Relaxed structures from a DFT study of Cu on Ge's site at the 30° Shockley partial in Ge (Fd-3m)

They can include metastable forms and reference structures, such as a clean host or a free molecule. Learned potentials proposed many of the starting structures, and made any amorphous part.

The defect in the dipole's cell (CuGe575, charge -1), relaxed in r2SCAN:
576
Lattice="21.4749 -19.7064 0.976 20.3655 19.7064 -0.8394 0 0 16.0607" pbc="T T T"
Ge 12.514 9.422 -0.327
Ge 28.771 10.248 -0.289
Ge 17.224 6.143 -0.159
Ge 26.491 6.961 -0.196
Ge 26.47 9.41 -0.202
Ge 14.855 10.234 -0.21
Ge 14.881 12.703 -0.186
Ge 21.941 2.859 -0.05
Ge 17.279 3.685 -0.091
Ge 24.244 3.683 -0.082
Ge 24.186 6.137 -0.138
Ge 19.546 6.957 -0.133
Ge 19.525 9.416 -0.148
Ge 21.845 10.234 -0.147
Ge 21.852 12.692 -0.116
Ge 17.22 13.516 -0.122
Ge 24.168 13.513 -0.146
Ge 24.205 15.97 -0.078
Ge 17.28 15.978 -0.046
Ge 19.619 16.808 -0.024
Ge 19.748 -0.418 0.09
Ge 15.199 0.403 0.076
Ge 22.046 0.403 0.068
Ge 19.893 -2.873 0.197
Ge 12.935 -0.431 0.155
Ge 12.971 -2.903 0.287
Ge 26.891 -2.86 0.276
Ge 29.338 -6.941 0.442
Ge 10.748 -6.305 0.456
Ge 10.742 -3.898 0.458
Ge 31.691 -3.633 0.506
Ge 8.411 -7.027 0.579
Ge 31.679 -6.113 0.563
Ge 6.142 -2.896 0.7
Ge 34.046 -2.853 0.895
Ge 6.202 -0.41 0.876
Ge 3.946 0.429 0.972
Ge 41.282 -0.425 1.102
Ge 38.993 0.412 1.157
Ge 4.23 2.888 1.2
Ge 34.239 -0.395 1.327
Ge 6.599 3.689 1.282
Ge 6.646 6.157 1.371
Ge 34.547 3.754 1.476
Ge 34.575 6.194 1.525
Ge 8.996 6.942 1.586
Ge 32.241 2.978 1.686
Ge 29.954 6.989 1.65
Ge 29.942 9.432 1.682
Ge 11.352 10.26 1.659
Ge 9.6 -0.654 1.793
Ge 11.434 2.81 1.757
Ge 13.755 3.67 1.836
Ge 27.712 3.666 1.821
Ge 13.711 6.136 1.754
Ge 27.664 6.13 1.788
Ge 16.041 6.957 1.832
Ge 16.029 9.42 1.812
Ge 25.313 10.227 1.814
Ge 25.313 12.677 1.842
Ge 18.457 2.86 1.942
Ge 25.409 2.864 1.931
Ge 20.769 3.679 1.945
Ge 20.711 6.135 1.885
Ge 23.024 6.955 1.87
Ge 23.001 9.409 1.857
Ge 18.358 10.236 1.857
Ge 18.375 12.698 1.888
Ge 20.701 13.518 1.902
Ge 30.04 -0.406 1.958
Ge 20.753 15.977 1.976
Ge 23.075 16.808 1.954
Ge 16.287 -0.422 2.137
Ge 23.228 -0.42 2.082
Ge 11.749 0.382 2.135
Ge 18.586 0.405 2.096
Ge 25.513 0.411 2.057
Ge 18.753 -16.821 2.181
Ge 21.077 -15.988 2.165
Ge 21.133 -13.53 2.243
Ge 21.072 -3.692 2.216
Ge 16.423 -2.879 2.228
Ge 23.384 -2.874 2.222
Ge 16.517 -12.695 2.297
Ge 23.46 -12.708 2.263
Ge 16.522 -10.244 2.327
Ge 23.48 -10.246 2.298
Ge 18.834 -9.423 2.29
Ge 25.81 -9.43 2.35
Ge 18.814 -6.969 2.28
Ge 25.803 -6.966 2.331
Ge 14.172 -6.171 2.344
Ge 21.127 -6.149 2.272
Ge 14.13 -3.715 2.292
Ge 28.091 -3.674 2.33
Ge 32.201 0.62 2.325
Ge 11.893 -9.472 2.447
Ge 28.131 -6.14 2.418
Ge 9.583 -3.012 2.432
Ge 30.417 -2.817 2.418
Ge 30.494 -10.277 2.52
Ge 11.882 -7.03 2.474
Ge 32.851 -6.966 2.598
Ge 7.256 -6.219 2.606
Ge 7.278 -3.78 2.652
Ge 35.197 -6.17 2.792
Ge 7.578 0.375 2.8
Ge 35.248 -3.703 2.877
Ge 37.612 -2.9 2.95
Ge 2.828 -0.425 2.971
Ge 0.542 0.416 3.029
Ge 37.882 -0.439 3.162
Ge 35.621 0.395 3.247
Ge 7.799 2.824 3.271
Ge 35.688 2.879 3.43
Ge 10.175 6.082 3.63
Ge 33.423 7.003 3.554
Ge 10.171 3.584 3.689
Ge 31.09 3.872 3.664
Ge 31.086 6.279 3.675
Ge 12.512 6.935 3.736
Ge 12.517 9.418 3.695
Ge 28.788 10.23 3.721
Ge 28.86 2.876 3.841
Ge 26.505 6.957 3.806
Ge 26.478 9.411 3.805
Ge 14.854 10.237 3.809
Ge 14.876 12.709 3.837
Ge 14.949 2.853 3.889
Ge 17.271 3.677 3.928
Ge 24.248 3.685 3.933
Ge 17.217 6.137 3.858
Ge 24.195 6.139 3.875
Ge 19.54 6.955 3.883
Ge 19.524 9.414 3.866
Ge 21.844 10.235 3.867
Ge 21.859 12.694 3.896
Ge 17.216 13.516 3.901
Ge 24.177 13.517 3.865
Ge 24.226 15.976 3.931
Ge 28.901 0.402 3.978
Ge 21.946 2.86 3.964
Ge 17.272 15.978 3.983
Ge 19.608 16.807 4
Ge 19.784 -0.416 4.101
Ge 26.633 -0.414 4.098
Ge 15.076 0.4 4.127
Ge 22.076 0.405 4.082
Ge 22.214 -16.817 4.165
Ge 17.625 -15.984 4.214
Ge 24.555 -15.987 4.192
Ge 17.597 -3.698 4.237
Ge 19.899 -2.872 4.212
Ge 12.768 -0.457 4.234
Ge 17.665 -13.527 4.285
Ge 24.617 -13.525 4.274
Ge 19.981 -12.704 4.261
Ge 26.957 -12.713 4.344
Ge 19.992 -10.245 4.295
Ge 15.365 -9.427 4.345
Ge 22.312 -9.426 4.302
Ge 15.346 -6.976 4.34
Ge 22.295 -6.968 4.29
Ge 17.652 -6.152 4.289
Ge 24.617 -6.152 4.322
Ge 24.564 -3.694 4.257
Ge 12.973 -2.906 4.309
Ge 26.88 -2.863 4.3
Ge 13.066 -10.272 4.424
Ge 26.986 -10.242 4.372
Ge 29.326 -9.428 4.498
Ge 29.336 -6.944 4.453
Ge 10.701 -6.178 4.48
Ge 10.685 -3.714 4.489
Ge 31.682 -3.598 4.496
Ge 8.408 -7.027 4.593
Ge 31.676 -6.092 4.555
Ge 6.186 -2.926 4.705
Ge 6.399 -0.458 4.821
Ge 34.077 -2.861 4.878
Ge 4.096 0.408 4.936
Ge 32.295 0.626 4.898
Ge 34.44 -0.423 5.232
Ge 41.227 -0.426 5.162
Ge 38.942 0.414 5.229
Ge 4.252 2.878 5.204
Ge 6.613 3.68 5.277
Ge 6.655 6.152 5.376
Ge 34.578 3.77 5.46
Ge 34.587 6.208 5.536
Ge 32.282 2.981 5.573
Ge 9.001 6.942 5.596
Ge 29.949 7.016 5.721
Ge 29.941 9.451 5.727
Ge 11.346 10.277 5.669
Ge 11.402 2.792 5.787
Ge 27.703 3.7 5.848
Ge 13.7 6.122 5.776
Ge 27.657 6.155 5.814
Ge 16.034 6.948 5.849
Ge 16.028 9.413 5.826
Ge 25.311 10.227 5.822
Ge 30.255 -0.367 5.92
Ge 25.41 2.867 5.949
Ge 13.736 3.651 5.859
Ge 20.714 6.137 5.897
Ge 23.026 6.956 5.881
Ge 23 9.409 5.87
Ge 18.359 10.23 5.872
Ge 18.381 12.692 5.901
Ge 25.307 12.675 5.859
Ge 20.708 13.516 5.914
Ge 18.462 2.861 5.955
Ge 20.771 3.681 5.958
Ge 20.764 15.975 5.984
Ge 23.088 16.808 5.962
Ge 16.325 -0.423 6.108
Ge 23.223 -0.417 6.119
Ge 18.615 0.408 6.087
Ge 25.511 0.412 6.1
Ge 18.749 -16.818 6.206
Ge 21.074 -15.984 6.189
Ge 21.071 -3.69 6.235
Ge 16.43 -2.879 6.237
Ge 23.382 -2.872 6.245
Ge 21.131 -13.525 6.263
Ge 16.527 -12.687 6.307
Ge 23.458 -12.7 6.282
Ge 16.526 -10.237 6.342
Ge 23.482 -10.238 6.315
Ge 18.837 -9.419 6.308
Ge 18.814 -6.965 6.301
Ge 25.811 -6.954 6.347
Ge 21.127 -6.146 6.292
Ge 14.138 -3.716 6.314
Ge 28.106 -3.653 6.349
Ge 11.574 0.356 6.258
Ge 11.896 -9.467 6.436
Ge 25.814 -9.421 6.367
Ge 11.888 -7.03 6.439
Ge 14.18 -6.17 6.353
Ge 28.143 -6.126 6.43
Ge 30.442 -2.797 6.425
Ge 30.493 -10.276 6.536
Ge 32.835 -6.941 6.611
Ge 7.249 -6.227 6.627
Ge 9.55 -3.001 6.581
Ge 7.255 -3.789 6.7
Ge 35.185 -6.16 6.813
Ge 35.225 -3.691 6.905
Ge 2.898 -0.423 6.93
Ge 7.39 0.413 6.925
Ge 37.587 -2.889 6.973
Ge 0.613 0.418 7
Ge 37.75 -0.418 7.221
Ge 9.528 -0.649 7.256
Ge 35.453 0.446 7.323
Ge 7.762 2.847 7.306
Ge 35.652 2.914 7.456
Ge 33.43 7.01 7.569
Ge 10.152 3.593 7.711
Ge 31.151 3.706 7.662
Ge 10.165 6.088 7.65
Ge 31.134 6.165 7.678
Ge 12.512 9.429 7.706
Ge 28.772 10.25 7.742
Ge 12.504 6.943 7.75
Ge 26.488 6.976 7.821
Ge 26.468 9.421 7.819
Ge 14.854 10.234 7.819
Ge 14.881 12.703 7.844
Ge 14.964 2.852 7.902
Ge 28.863 2.895 7.852
Ge 17.278 3.685 7.941
Ge 24.242 3.686 7.948
Ge 17.224 6.143 7.872
Ge 24.187 6.141 7.891
Ge 19.546 6.958 7.898
Ge 19.526 9.416 7.883
Ge 21.846 10.235 7.884
Ge 21.853 12.693 7.915
Ge 17.221 13.516 7.907
Ge 24.17 13.512 7.884
Ge 29.069 0.448 7.952
Ge 21.942 2.86 7.979
Ge 17.282 15.978 7.985
Ge 24.206 15.969 7.953
Ge 19.621 16.808 8.006
Ge 19.759 -0.416 8.13
Ge 26.766 -0.4 8.077
Ge 15.197 0.403 8.109
Ge 22.063 0.405 8.114
Ge 22.231 -16.816 8.174
Ge 17.611 -15.984 8.235
Ge 24.57 -15.987 8.197
Ge 19.899 -2.87 8.233
Ge 12.933 -0.431 8.187
Ge 17.66 -13.524 8.303
Ge 24.625 -13.525 8.283
Ge 19.978 -12.702 8.279
Ge 19.996 -10.242 8.312
Ge 22.317 -9.421 8.319
Ge 22.306 -6.96 8.306
Ge 17.645 -6.148 8.308
Ge 24.629 -6.141 8.339
Ge 17.594 -3.692 8.256
Ge 24.58 -3.68 8.273
Ge 12.971 -2.902 8.318
Ge 26.902 -2.853 8.323
Ge 26.965 -12.717 8.354
Ge 13.051 -10.249 8.44
Ge 26.989 -10.244 8.387
Ge 15.362 -9.429 8.362
Ge 15.338 -6.978 8.359
Ge 29.326 -9.423 8.513
Ge 29.332 -6.936 8.474
Ge 10.749 -6.304 8.486
Ge 10.742 -3.898 8.488
Ge 31.662 -3.572 8.537
Ge 8.412 -7.025 8.61
Ge 31.666 -6.073 8.579
Ge 6.143 -2.897 8.73
Ge 34.046 -2.838 8.91
Ge 6.201 -0.41 8.906
Ge 3.944 0.429 9.004
Ge 41.294 -0.425 9.133
Ge 39.01 0.415 9.19
Ge 4.23 2.888 9.232
Ge 34.283 -0.388 9.333
Ge 6.6 3.691 9.313
Ge 6.647 6.16 9.403
Ge 34.559 3.769 9.507
Ge 34.585 6.207 9.557
Ge 8.996 6.948 9.617
Ge 32.252 3.012 9.716
Ge 29.96 7.005 9.693
Ge 29.946 9.444 9.718
Ge 11.346 10.283 9.685
Ge 9.598 -0.655 9.824
Ge 11.433 2.81 9.787
Ge 27.695 3.739 9.847
Ge 13.711 6.137 9.783
Ge 27.657 6.179 9.812
Ge 16.029 9.423 9.842
Ge 25.314 10.226 9.845
Ge 13.753 3.671 9.867
Ge 20.713 6.136 9.915
Ge 16.04 6.959 9.863
Ge 23.026 6.955 9.901
Ge 23.002 9.409 9.887
Ge 18.358 10.237 9.887
Ge 18.374 12.699 9.919
Ge 25.314 12.675 9.873
Ge 20.701 13.518 9.932
Ge 18.459 2.861 9.973
Ge 25.419 2.872 9.955
Ge 20.771 3.679 9.976
Ge 20.752 15.977 10.007
Ge 23.075 16.806 9.985
Ge 23.289 -0.407 10.116
Ge 30.08 -0.345 10.072
Ge 18.587 0.407 10.128
Ge 25.603 0.421 10.094
Ge 18.759 -16.818 10.214
Ge 21.082 -15.985 10.197
Ge 16.288 -0.421 10.168
Ge 11.746 0.382 10.166
Ge 21.136 -13.526 10.275
Ge 16.526 -12.686 10.328
Ge 23.463 -12.704 10.295
Ge 23.485 -10.24 10.33
Ge 18.841 -9.415 10.322
Ge 18.822 -6.96 10.313
Ge 21.137 -6.139 10.306
Ge 14.131 -3.713 10.323
Ge 21.088 -3.681 10.251
Ge 16.424 -2.877 10.259
Ge 23.406 -2.861 10.265
Ge 32.263 0.649 10.292
Ge 16.529 -10.235 10.359
Ge 25.814 -9.42 10.382
Ge 25.811 -6.954 10.366
Ge 14.175 -6.167 10.376
Ge 28.107 -3.653 10.381
Ge 11.897 -9.463 10.48
Ge 11.884 -7.024 10.507
Ge 28.139 -6.123 10.455
Ge 9.582 -3.012 10.463
Ge 30.421 -2.775 10.484
Ge 30.493 -10.269 10.553
Ge 32.839 -6.931 10.626
Ge 7.256 -6.22 10.638
Ge 7.277 -3.781 10.684
Ge 35.195 -6.164 10.815
Ge 7.576 0.375 10.831
Ge 35.242 -3.7 10.902
Ge 37.609 -2.898 10.976
Ge 2.827 -0.426 11.005
Ge 0.542 0.416 11.065
Ge 37.893 -0.439 11.19
Ge 35.633 0.389 11.274
Ge 7.799 2.824 11.302
Ge 35.687 2.871 11.459
Ge 33.431 7.01 11.586
Ge 10.17 3.585 11.719
Ge 31.102 3.877 11.711
Ge 10.175 6.083 11.66
Ge 31.101 6.282 11.713
Ge 12.514 9.426 11.718
Ge 28.845 2.956 11.842
Ge 12.51 6.941 11.762
Ge 26.505 6.965 11.847
Ge 26.477 9.415 11.842
Ge 14.852 10.242 11.837
Ge 28.789 10.231 11.757
Ge 14.949 2.853 11.918
Ge 17.217 6.138 11.888
Ge 24.198 6.139 11.905
Ge 19.541 6.955 11.913
Ge 19.524 9.415 11.897
Ge 21.845 10.234 11.898
Ge 14.871 12.714 11.866
Ge 21.859 12.694 11.927
Ge 17.213 13.518 11.93
Ge 24.178 13.514 11.897
Ge 21.952 2.862 11.993
Ge 17.272 3.678 11.958
Ge 24.255 3.684 11.965
Ge 17.266 15.979 12.012
Ge 24.225 15.973 11.963
Ge 19.604 16.807 12.03
Ge 19.797 -0.414 12.123
Ge 22.095 0.407 12.103
Ge 29.041 0.547 12.13
Ge 22.215 -16.817 12.198
Ge 17.623 -15.985 12.245
Ge 24.556 -15.985 12.224
Ge 19.903 -2.869 12.242
Ge 26.759 -0.362 12.162
Ge 15.074 0.4 12.155
Ge 17.667 -13.527 12.317
Ge 24.619 -13.522 12.306
Ge 19.983 -12.7 12.293
Ge 19.998 -10.239 12.327
Ge 22.32 -9.415 12.334
Ge 22.311 -6.953 12.323
Ge 17.654 -6.149 12.32
Ge 17.6 -3.695 12.266
Ge 24.607 -3.663 12.299
Ge 12.972 -2.905 12.34
Ge 12.766 -0.457 12.264
Ge 26.959 -12.707 12.376
Ge 26.991 -10.235 12.404
Ge 15.368 -9.423 12.376
Ge 15.349 -6.973 12.371
Ge 24.637 -6.128 12.359
Ge 26.935 -2.819 12.365
Ge 13.071 -10.266 12.456
Ge 29.328 -9.415 12.532
Ge 29.346 -6.926 12.492
Ge 10.701 -6.177 12.512
Ge 10.684 -3.713 12.521
Ge 8.408 -7.026 12.627
Ge 31.676 -6.056 12.597
Ge 31.666 -3.548 12.598
Ge 6.185 -2.926 12.736
Ge 32.195 0.475 12.815
Ge 34.082 -2.863 12.904
Ge 6.398 -0.459 12.853
Ge 4.095 0.408 12.969
Ge 34.406 -0.421 13.235
Ge 41.22 -0.426 13.197
Ge 4.252 2.878 13.235
Ge 38.932 0.412 13.266
Ge 6.614 3.68 13.307
Ge 6.656 6.152 13.406
Ge 34.535 3.721 13.483
Ge 32.245 2.852 13.592
Ge 34.567 6.171 13.565
Ge 9.002 6.943 13.626
Ge 11.348 10.274 13.697
Ge 11.403 2.793 13.816
Ge 13.7 6.124 13.802
Ge 29.952 7.005 13.757
Ge 29.943 9.444 13.76
Ge 13.737 3.652 13.886
Ge 27.71 3.702 13.892
Ge 20.715 6.136 13.927
Ge 27.657 6.153 13.855
Ge 16.033 6.95 13.878
Ge 23.028 6.954 13.912
Ge 16.026 9.416 13.854
Ge 23 9.407 13.901
Ge 18.358 10.231 13.901
Ge 25.312 10.223 13.861
Ge 18.379 12.692 13.93
Ge 25.307 12.672 13.893
Ge 20.706 13.516 13.944
Cu 30.271 -0.327 13.956
Ge 18.463 2.862 13.984
Ge 25.416 2.865 13.981
Ge 20.774 3.68 13.987
Ge 20.761 15.975 14.014
Ge 23.086 16.808 13.991
Ge 16.325 -0.422 14.133
Ge 23.23 -0.415 14.141
Ge 18.615 0.408 14.108
Ge 25.523 0.408 14.129
Ge 18.746 -16.819 14.237
Ge 21.073 -15.983 14.22
Ge 21.133 -13.522 14.293
Ge 16.511 -12.707 14.338
Ge 23.462 -12.693 14.312
Ge 23.492 -10.227 14.345
Ge 18.831 -9.427 14.339
Ge 18.812 -6.97 14.331
Ge 21.126 -6.148 14.322
Ge 14.137 -3.716 14.344
Ge 21.073 -3.69 14.263
Ge 16.429 -2.879 14.265
Ge 23.385 -2.869 14.273
Ge 11.574 0.356 14.288
Ge 16.518 -10.251 14.373
Ge 25.826 -9.402 14.398
Ge 25.837 -6.927 14.38
Ge 14.179 -6.171 14.383
Ge 28.218 -3.574 14.401
Ge 11.896 -9.47 14.467
Ge 11.887 -7.032 14.47
Ge 28.174 -6.072 14.468
Ge 30.495 -10.276 14.565
Ge 32.837 -6.946 14.638
Ge 9.55 -3.001 14.612
Ge 30.565 -2.604 14.572
Ge 7.248 -6.226 14.659
Ge 7.255 -3.789 14.732
Ge 35.183 -6.158 14.846
Ge 35.223 -3.689 14.936
Ge 37.582 -2.891 15.004
Ge 2.895 -0.424 14.962
Ge 0.608 0.417 15.033
Ge 7.391 0.413 14.955
Ge 9.529 -0.649 15.287
Ge 37.716 -0.419 15.253
Ge 7.763 2.847 15.335
Ge 35.402 0.434 15.351
Ge 35.635 2.899 15.482
Ge 33.416 6.986 15.596
Ge 10.153 3.591 15.741
Ge 31.131 3.638 15.677
Ge 10.166 6.086 15.679
Ge 31.127 6.115 15.706
Ge 29.018 0.3 15.845
Ge 12.505 6.939 15.779
Ge 28.854 2.788 15.87
Ge 14.964 2.852 15.93
Ge 26.711 -0.405 16.149
Ge 22.23 -16.817 16.204
Ge 24.568 -15.988 16.227
Ge 17.596 -15.992 16.263
Ge 17.652 -13.533 16.333
Ge 24.624 -13.525 16.312
Ge 19.972 -12.708 16.309
Ge 19.992 -10.249 16.341
Ge 22.312 -9.426 16.348
Ge 22.301 -6.968 16.334
Ge 17.639 -6.154 16.336
Ge 17.589 -3.696 16.283
Ge 24.575 -3.692 16.298
Ge 26.965 -12.719 16.383
Ge 26.99 -10.245 16.415
Ge 15.355 -9.44 16.391
Ge 15.333 -6.986 16.388
Ge 24.623 -6.149 16.366
Ge 13.045 -10.267 16.469
Ge 29.326 -9.427 16.542
